Relaxed point defects in Y3BiS6 (P21/m)

Each is one defect in a periodic cell, named by the atoms that it adds and removes. Nearby atoms may have rearranged, and its site needn't be the most stable one. Unless it was free, the lattice is the bulk crystal's, which may come from another functional.

V in place of one Y atom (Bi6S36VY17, charge -4, atomic moments summing to 3.3 μB), loosely relaxed in HSE06:
60
Lattice="-11.1569 0 0.0016 3.6921 0 -10.7334 0 -12.0394 0" pbc="T T T"
S -3.196 -9.252 -10.155
S 2.242 -9.062 -10.12
S 2.258 -5.015 -10.051
S 2.244 -1.061 -10.096
Y -0.462 -9.066 -9.906
Y -0.472 -5.057 -9.894
Y -0.495 -0.958 -9.865
S -3.132 -5.037 -9.849
S -3.147 -1.027 -9.842
Y -7.403 -11.129 -9.033
Y -7.417 -7.01 -8.948
Y -7.355 -3.036 -8.89
S -0.776 -10.942 -8.038
S -0.636 -7.105 -8.039
S -0.524 -3.004 -8.025
S -6.114 -9.121 -7.889
Bi -3.584 -10.373 -7.842
S -5.99 -5.065 -7.766
S -6.015 -1.023 -7.773
Bi -3.088 -2.793 -7.364
Bi -3.256 -7.486 -7.109
S -8.777 -11.092 -6.649
S -8.707 -7.04 -6.558
S -8.682 -3.048 -6.52
S -2.142 -4.789 -5.684
S -2.153 -1.074 -5.654
Y -0.176 -11.02 -5.35
Y -7.458 -9.117 -5.404
Y -7.318 -5.062 -5.391
Y -7.403 -0.992 -5.416
S -2.021 -8.868 -5.301
Y -0.087 -6.974 -5.251
Y -0.07 -2.964 -5.223
S -5.307 -7.419 -5.11
S -5.124 -2.909 -5.064
S -5.11 -11.053 -5.026
S 1.236 -9.04 -4.128
S 1.299 -4.999 -4.078
S 1.27 -0.922 -4.116
Bi -3.967 -4.827 -3.647
Bi -4.212 -0.953 -3.363
Bi -4.358 -9.076 -3.301
S -1.511 -11.062 -2.902
S -1.463 -6.908 -2.806
S -6.763 -5.009 -2.752
S -1.403 -2.955 -2.817
S -6.923 -9.189 -2.683
S -6.82 -0.974 -2.729
Y -0.102 -9.034 -1.784
Y -0.05 -4.97 -1.738
Y -0.023 -0.963 -1.746
V -7.007 -11.156 -0.989
S -4.466 -11.099 -1.041
S -4.379 -7.082 -0.975
Y -7.077 -6.98 -0.966
Y -7.019 -3.004 -0.892
S -4.324 -2.968 -0.893
S -9.668 -11.02 -0.653
S -9.751 -7.034 -0.593
S -9.711 -2.991 -0.557
